Relaxed surfaces of Na4Mg2Al20O33F2 (R-3m)

Miller indices refer to the conventional cell with roughly a = 5.6 Å, c = 72.2 Å. A slab's termination, or an adsorbate's site, needn't be the most stable one. Unless it was free, the lattice is the bulk crystal's, which may come from another functional.

A (0001) slab (20 Al, 2 F, 2 Mg, 4 Na and 33 O atoms), relaxed in r2SCAN:
61
Lattice="5.6337 0 0 -2.8168 4.8789 0 0 0 37.2372" pbc="T T F"
F 2.817 1.626 7.407
Na 0 0 7.966
Al 2.817 1.626 9.11
O 1.367 0.789 9.666
O 4.267 0.789 9.666
O 0 3.253 9.68
O 2.817 3.301 9.666
Al 0 1.662 10.606
Al -1.378 4.048 10.606
Al 1.378 4.048 10.606
O 0 0 11.733
O -1.259 2.526 11.792
O 1.259 2.526 11.792
O 0 4.706 11.792
Mg 2.817 1.626 12.424
Al 0 3.253 12.924
Al 0 0 13.521
O 0 1.717 14.143
O -1.33 4.02 14.143
O 1.33 4.02 14.143
O 2.817 1.626 14.387
Al 2.817 0.017 15.376
Al 1.423 2.431 15.376
Al 4.211 2.431 15.376
O 0 3.253 16.235
O 1.444 0.834 16.351
O 4.19 0.834 16.351
O 2.817 3.211 16.351
Al 0 0 16.921
Na 2.817 1.626 18.16
O 0 0 18.619
Na 0 3.253 19.077
Al 0 0 20.316
O 0 1.667 20.886
O -1.373 4.045 20.886
O 1.373 4.045 20.886
O 2.817 1.626 21.002
Al -1.394 2.448 21.861
Al 1.394 2.448 21.861
Al 0 4.862 21.861
O 0 3.253 22.851
O 1.487 0.859 23.094
O 4.147 0.859 23.094
O 2.817 3.162 23.094
Al 0 0 23.716
Al 2.817 1.626 24.313
Mg 0 3.253 24.813
O 2.817 0.173 25.446
O 1.558 2.353 25.446
O 4.075 2.353 25.446
O 0 0 25.504
Al 1.439 0.831 26.631
Al 4.195 0.831 26.631
Al 2.817 3.217 26.631
O 0 1.578 27.571
O 2.817 1.626 27.558
O -1.45 4.09 27.571
O 1.45 4.09 27.571
Al 0 3.253 28.127
Na 0 0 29.271
F 0 3.253 29.83

A (01-15) slab (60 Al, 6 F, 6 Mg, 12 Na and 99 O atoms), relaxed in r2SCAN:
183
Lattice="5.6337 0 0 2.8168 25.4063 0 0 0 28.4735" pbc="T T F"
O 5.634 11.102 7.447
O 2.817 11.073 7.514
Al 1.427 9.91 7.932
Al 4.207 9.91 7.932
Na 2.817 17.737 7.87
O 5.634 22.594 7.939
O 5.634 8.734 8.119
O 4.165 15.824 8.133
O 7.103 15.824 8.133
O 2.817 8.724 8.229
O 2.817 22.696 8.213
Al 5.634 12.596 8.308
Na 5.634 3.8 8.396
Mg 5.634 24.457 8.491
O 1.352 1.995 8.608
O 4.282 1.995 8.608
Al 4.254 21.577 8.565
Al 7.013 21.577 8.565
Al 2.817 14.874 8.683
O 5.634 20.308 8.791
O 1.525 13.161 8.948
O 4.109 13.161 8.948
O 2.817 20.356 8.876
F 5.634 5.968 8.992
Al 5.634 16.043 9.044
Al 5.634 1.031 9.232
Al 2.817 11.793 9.266
Al 2.817 2.212 9.5
Al 5.634 7.597 9.513
O 4.074 24.886 9.516
O 7.194 24.886 9.516
O 1.55 10.482 9.674
O 4.084 10.482 9.674
Al 2.817 23.591 9.841
O 5.634 17.524 9.927
F 2.817 3.855 10.094
Al 2.817 9.007 10.085
Al 5.634 19.206 10.187
O 5.634 14.89 10.431
O 4.157 22.135 10.365
O 7.11 22.135 10.365
O 1.432 7.853 10.526
O 4.202 7.853 10.526
O 2.817 14.883 10.481
Na 2.817 5.9 10.735
Al 2.817 20.685 10.736
Mg 5.634 10.693 10.788
Al 4.239 13.795 10.926
Al 7.029 13.795 10.926
O 2.817 1.196 10.99
O 5.634 1.222 11.024
O 2.817 12.393 11.144
Na 2.817 17.57 11.214
O 4.197 19.53 11.173
O 7.071 19.53 11.173
O 5.634 12.564 11.294
Al 5.634 22.454 11.348
Al 1.386 0.086 11.407
Al 4.248 0.086 11.407
O 2.817 24.167 11.611
O 5.634 24.159 11.854
O 2.817 9.517 11.971
O 5.634 9.473 12.196
Al 1.373 8.154 12.413
Al 4.26 8.154 12.413
Na 5.634 16.265 12.4
Al 2.817 11.219 12.564
O 2.817 21.111 12.584
O 4.268 14.159 12.727
O 7 14.159 12.727
O 2.817 7.034 12.793
O 5.634 21.314 12.755
O 5.634 7.023 12.858
Na 2.817 2.345 12.979
Al 4.209 19.91 12.992
Al 7.059 19.91 12.992
Mg 2.817 22.996 13.136
Al 5.634 12.976 13.173
O 1.446 0.433 13.27
O 4.187 0.433 13.27
O 2.817 18.737 13.41
O 5.634 18.842 13.484
O 1.322 11.51 13.552
O 4.312 11.51 13.552
F 2.817 4.377 13.674
Al 2.817 14.439 13.695
Al 5.634 24.696 13.795
Al 5.634 10.098 13.927
Al 5.634 0.674 14.238
Al 2.817 5.994 14.236
O 1.266 8.787 14.241
O 4.367 8.787 14.241
O 2.817 16.037 14.237
O 4.367 23.287 14.233
O 6.9 23.287 14.233
Al 5.634 21.976 14.547
Al 5.634 7.378 14.679
F 5.634 2.291 14.8
Al 2.817 17.635 14.779
O 4.312 20.564 14.921
O 6.956 20.564 14.921
O 5.634 13.232 14.99
O 2.817 13.337 15.064
O 1.37 6.235 15.204
O 4.263 6.235 15.204
Mg 2.817 9.078 15.338
Al 5.634 19.098 15.301
Na 5.634 4.322 15.494
Al 1.425 12.164 15.481
Al 4.209 12.164 15.481
O 5.634 25.051 15.615
O 5.634 10.76 15.719
O 4.268 17.915 15.746
O 7 17.915 15.746
O 2.817 25.04 15.68
O 2.817 10.963 15.89
Al 2.817 20.855 15.909
Na 5.634 15.809 16.074
Al 4.26 23.92 16.06
Al 7.007 23.92 16.06
O 5.634 22.601 16.278
O 2.817 22.557 16.502
O 5.634 7.915 16.62
O 2.817 7.907 16.862
Al 1.431 6.581 17.066
Al 4.203 6.581 17.066
Al 5.634 9.62 17.126
O 5.634 19.51 17.179
O 1.437 12.544 17.3
O 4.197 12.544 17.3
Na 2.817 14.504 17.26
O 2.817 19.681 17.329
O 2.817 5.446 17.45
O 5.634 5.472 17.483
Al 4.239 18.279 17.548
Al 7.029 18.279 17.548
Na 5.634 0.767 17.739
Al 2.817 11.389 17.737
Mg 5.634 21.381 17.686
O 4.202 24.221 17.948
O 7.066 24.221 17.948
O 2.817 17.191 17.993
O 5.634 17.184 18.043
O 1.476 9.939 18.109
O 4.157 9.939 18.109
Al 5.634 12.868 18.286
F 5.634 2.812 18.38
Al 2.817 23.067 18.388
O 5.634 14.55 18.546
Al 2.817 8.483 18.633
O 4.084 21.592 18.799
O 7.183 21.592 18.799
Al 5.634 4.456 18.973
O 1.56 7.188 18.958
O 4.074 7.188 18.958
Al 5.634 24.477 18.961
Al 2.817 5.637 19.242
Al 2.817 20.281 19.207
Al 5.634 16.031 19.43
F 2.817 0.7 19.482
O 4.109 18.913 19.526
O 7.158 18.913 19.526
O 2.817 11.718 19.598
O 5.634 11.766 19.683
Al 2.817 17.2 19.79
O 1.465 4.673 19.866
O 4.169 4.673 19.866
Al 1.379 10.497 19.908
Al 4.254 10.497 19.908
Mg 5.634 7.617 19.982
Na 2.817 2.867 20.078
Al 5.634 19.478 20.166
O 2.817 23.35 20.244
O 2.817 9.378 20.261
O 4.165 16.25 20.341
O 7.103 16.25 20.341
O 5.634 23.34 20.354
O 5.634 9.48 20.535
Al 4.207 22.164 20.541
Al 7.061 22.164 20.541
Na 2.817 14.337 20.603
O 2.817 21.001 20.96
O 5.634 20.972 21.026
